Crystal record: Sr2P2O2S3 (C2/m)

This crystal was derived from Sr2Bi2O2S3 (C2/m; itself a constructed crystal) by replacing Bi by P.

Method
We optimised the atoms and lattice with plane-wave HSE06 in our DFT code, keeping the symmetry. For comparison we relaxed it with r2SCAN (our DFT code) and the machine-learned potential MACE-MPA-0.

Computing times, on virtual CPUs of a shared AMD EPYC server
Method | k-points | One run
HSE06 (our DFT code) | 7×7×7 | 66 s on 6 CPUs
r2SCAN (our DFT code) | 7×7×7 | 1.8 min on 1 CPU
r2SCAN+rVV10 (our DFT code) | 7×7×7 | 58 s on 1 CPU
TASK (VASP) | 7×7×7 | not given
RS-DDH (our DFT code) | 4×4×4 | 74 s on 1 CPU
MACE-MPA-0 | n/a | under 1 s on 1 CPU
One run is the wall time to compute the 9-atom cell from scratch, at fixed geometry with those k-points, plus any analysis of its bands, orbitals and charges, which differs between methods. One run of RS-DDH (our DFT code) leaves out the run for its permittivity.

A machine-learned potential finds that this structure, once disturbed, distorts and gains at least 92 meV per atom. The formation energy's elemental references include orthorhombic P and the S8 molecule.

Structure
The crystal is monoclinic (C2/m). Its primitive cell in POSCAR format:
Sr2P2O2S3
1.0
0 -3.7008 0
-6.4392 1.8504 0.1838
-0.9018 1.8504 -7.3499
O S Sr P
2 3 2 2
Direct
0.681 0.0297 0.3324
0.319 0.9703 0.6676
0 0 0
0.6526 0.5983 0.7068
0.3474 0.4017 0.2932
0.9281 0.2287 0.6276
0.0719 0.7713 0.3724
0.6819 0.1979 0.1659
0.3181 0.8021 0.8341

Sr has 3 O at 2.49 to 2.64 Å; P has 1 O at 1.56 and 4 S at 2.50 to 2.62 Å.

Properties
Band gap (eV): HSE06 gives 1.52, r2SCAN gives 1.15
Formation energy (eV/atom): HSE06 gives −1.510, r2SCAN gives −1.637, MACE-MPA-0 gives −1.516
Volume per atom (Å³): HSE06 gives 19.53, r2SCAN gives 19.58, MACE-MPA-0 gives 20.32
Harmonic-mean hole mass (m_e): r2SCAN gives 0.35
Highest TO phonon at Γ (cm⁻¹): MACE-MPA-0 gives 869

In HSE06 the gap is indirect.

Stability
At 0 K, PBEsol in our DFT code finds it unstable, with imaginary vibration at the zone centre (down to 239i cm⁻¹).